Relaxed structures: P63/mmc Tl(10-10) on R-3c Al6Ge5(10-11)

6 cells of Tl(10-10) on 2 of Al6Ge5(10-11), with [1-210] along [10-1-2]; the film is strained by +3.2% and −3.0% in the plane and +0.5% along its normal. The learned potential PET-MAD placed the film on the substrate, for up to three pairs of terminations. DFT then relaxed up to 6 Å on each side of the interface, with the rest of the substrate held and the rest of the film rigid, and the same atoms of each slab alone.

The interface (Al72Ge60Tl48), relaxed in r2SCAN+rVV10:
180
Lattice="6.7711 7.5983 0 -8.5267 7.5983 0 0 0 48" pbc="T T F"
Ge -0.944 1.045 7.299
Ge -1.822 8.643 7.299
Ge -3.914 4.057 7.616
Ge -4.792 11.656 7.616
Al -1.521 3.393 7.674
Al -2.399 10.992 7.674
Al -3.192 6.586 7.815
Al 4.457 6.586 7.815
Ge -0.394 5.582 8.501
Ge -1.271 13.18 8.501
Al -7.5 8.162 8.714
Al 0.149 8.162 8.714
Ge -6.129 10.185 9.308
Ge 1.52 10.185 9.308
Al -2.582 4.872 9.685
Al -3.46 12.471 9.685
Al -2.343 8.741 9.868
Al 5.306 8.741 9.868
Ge -4.188 6.913 10.113
Ge 3.461 6.913 10.113
Al 0.392 3.788 10.258
Al -0.486 11.387 10.258
Al -6.57 6.358 10.646
Al 1.079 6.358 10.646
Al -4.709 9.223 11.158
Al 2.94 9.222 11.158
Ge -1.803 3.264 11.451
Ge -2.68 10.862 11.451
Ge 0.318 0.432 11.578
Ge -0.559 8.03 11.578
Al -3.501 5.343 12.08
Al 4.148 5.343 12.08
Ge 1.823 4.623 12.478
Ge 0.946 12.222 12.478
Al 1.305 2.208 13.079
Al 0.427 9.806 13.079
Ge -1.789 6.576 13.282
Ge 5.86 6.576 13.282
Ge -4.984 8.57 13.609
Ge 2.664 8.57 13.609
Al -2.52 3.052 13.82
Al -3.397 10.65 13.82
Al -0.061 5.067 14.25
Al -0.939 12.666 14.25
Al -5.206 6.189 14.472
Al 2.443 6.189 14.472
Al -2.747 8.205 14.903
Al 4.902 8.205 14.903
Ge -0.282 2.686 15.114
Ge -1.16 10.285 15.114
Ge -3.478 4.681 15.441
Ge 4.171 4.681 15.441
Al -6.572 9.049 15.644
Al 1.077 9.049 15.644
Ge -7.09 6.633 16.245
Ge 0.559 6.633 16.245
Al -1.781 5.841 16.846
Al -2.659 13.44 16.846
Ge 2.913 3.269 17.049
Ge 2.035 10.867 17.049
Ge -3.265 7.922 17.376
Ge 4.383 7.922 17.376
Al -0.504 2.139 17.587
Al -1.382 9.737 17.587
Al 1.217 4.813 18.017
Al 0.339 12.411 18.017
Al -5.606 7.429 18.239
Al 2.043 7.429 18.239
Al -3.885 10.103 18.67
Al 3.764 10.103 18.67
Ge -1.123 4.32 18.881
Ge -2.001 11.918 18.881
Ge 1.225 1.374 19.208
Ge 0.347 8.973 19.208
Al -2.608 6.4 19.411
Al 5.041 6.4 19.411
Ge -4.948 5.608 20.012
Ge 2.701 5.608 20.012
Al 2.183 3.193 20.613
Al 1.305 10.791 20.613
Ge -0.911 7.561 20.816
Ge 6.738 7.561 20.816
Ge -4.107 9.555 21.143
Ge 3.542 9.555 21.143
Al -1.642 4.037 21.354
Al -2.52 11.635 21.354
Al 0.817 6.053 21.785
Al -0.061 13.651 21.785
Al -4.328 7.174 22.006
Al 3.321 7.174 22.006
Al -0.992 1.592 22.437
Al -1.869 9.19 22.437
Ge 0.595 3.671 22.648
Ge -0.282 11.27 22.648
Ge -2.6 5.666 22.975
Ge 5.049 5.666 22.975
Al -5.694 10.034 23.178
Al 1.955 10.034 23.178
Ge -6.214 7.611 23.798
Ge 1.418 7.625 23.801
Al -0.896 6.769 24.436
Al -1.769 14.378 24.417
Ge -3.844 4.244 24.579
Ge -4.734 11.85 24.622
Ge -2.353 8.892 24.95
Ge -1.457 1.297 24.965
Al 0.238 3.23 25.07
Al -0.576 10.813 25.057
Al -5.504 5.779 25.615
Al 2.111 5.849 25.594
Al 2.956 8.483 25.748
Al -4.706 8.428 25.758
Al -2.222 3.487 26.32
Al -2.953 11.076 26.289
Ge -1.064 12.901 26.546
Ge 2.036 2.439 26.605
Ge -0.191 5.269 26.595
Ge 1.217 10.128 26.637
Al -1.7 7.329 27.04
Al 6.015 7.382 27.062
Ge -4.081 6.722 27.617
Ge 3.601 6.784 27.592
Al 3.3 4.313 27.659
Al -4.861 4.402 28.249
Ge -0.144 8.775 28.397
Ge 0.779 1.265 28.489
Al -0.377 3.628 28.641
Al -0.855 11.254 28.602
Al 2.38 8.613 28.732
Al -5.14 8.746 28.687
Ge -2.823 3.033 28.799
Ge -3.415 10.675 28.804
Tl 3.102 5.529 30.567
Tl 5.278 8.154 30.601
Tl -3.537 6.732 30.705
Tl -0.21 6.185 30.835
Tl 1.001 11.787 30.993
Tl 0.991 3.066 31.097
Tl -1.257 9.242 31.093
Tl -2.301 12.434 31.349
Tl -6.77 7.382 31.397
Tl -2.386 3.7 31.742
Tl -4.489 9.855 31.723
Tl 2.084 8.681 31.809
Tl 4.232 6.775 33.709
Tl -0.274 1.624 33.75
Tl -4.61 5.491 33.832
Tl 2.024 4.298 33.909
Tl -2.358 7.949 33.911
Tl -0.018 10.58 33.883
Tl -1.222 4.872 34.713
Tl 0.936 7.402 34.719
Tl -3.275 11.2 34.734
Tl -1.081 13.731 34.725
Tl -5.616 8.65 34.784
Tl 3.288 9.949 34.812
Tl 0.813 2.906 36.864
Tl 3.07 5.439 36.864
Tl -3.45 6.705 36.864
Tl 5.327 7.971 36.864
Tl -1.193 9.238 36.864
Tl 1.064 11.77 36.864
Tl -2.442 3.545 37.883
Tl -0.185 6.078 37.883
Tl -6.705 7.344 37.883
Tl 2.072 8.611 37.883
Tl -4.448 9.877 37.883
Tl -2.191 12.41 37.883
Tl -0.317 1.632 39.904
Tl 1.94 4.165 39.904
Tl -4.58 5.431 39.904
Tl 4.197 6.698 39.904
Tl -2.323 7.964 39.904
Tl -0.066 10.497 39.904
Tl -1.313 4.804 40.892
Tl 0.944 7.337 40.892
Tl -5.577 8.603 40.892
Tl 3.201 9.87 40.892
Tl -3.32 11.136 40.892
Tl -1.063 13.669 40.892

The strained slab of P63/mmc Tl(10-10) alone (Tl48), relaxed in r2SCAN+rVV10:
48
Lattice="6.7711 7.5983 0 -8.5267 7.5983 0 0 0 23.04" pbc="T T F"
Tl 1.006 3.064 6.352
Tl 3.263 5.596 6.351
Tl -3.256 6.864 6.352
Tl 5.52 8.129 6.352
Tl -0.999 9.397 6.351
Tl 1.258 11.929 6.352
Tl -2.254 3.696 7.266
Tl 0.002 6.23 7.266
Tl -6.52 7.494 7.265
Tl 2.259 8.762 7.266
Tl -4.263 10.027 7.265
Tl -2.007 12.56 7.266
Tl -0.143 1.775 9.366
Tl 2.113 4.309 9.366
Tl -4.408 5.574 9.366
Tl 4.369 6.842 9.366
Tl -2.152 8.108 9.366
Tl 0.105 10.64 9.366
Tl -1.15 4.939 10.399
Tl 1.105 7.472 10.399
Tl -5.413 8.738 10.399
Tl 3.363 10.004 10.399
Tl -3.158 11.272 10.399
Tl -0.899 13.804 10.399
Tl 0.861 2.907 12.502
Tl 3.118 5.439 12.502
Tl -3.403 6.706 12.502
Tl 5.375 7.972 12.502
Tl -1.146 9.239 12.502
Tl 1.111 11.771 12.502
Tl -2.394 3.546 13.521
Tl -0.138 6.079 13.521
Tl -6.658 7.345 13.521
Tl 2.119 8.611 13.521
Tl -4.401 9.878 13.521
Tl -2.144 12.411 13.521
Tl -0.269 1.633 15.542
Tl 1.988 4.166 15.542
Tl -4.532 5.432 15.542
Tl 4.245 6.699 15.542
Tl -2.275 7.965 15.542
Tl -0.018 10.498 15.542
Tl -1.266 4.805 16.531
Tl 0.991 7.338 16.531
Tl -5.529 8.604 16.531
Tl 3.248 9.87 16.531
Tl -3.272 11.137 16.531
Tl -1.015 13.67 16.531
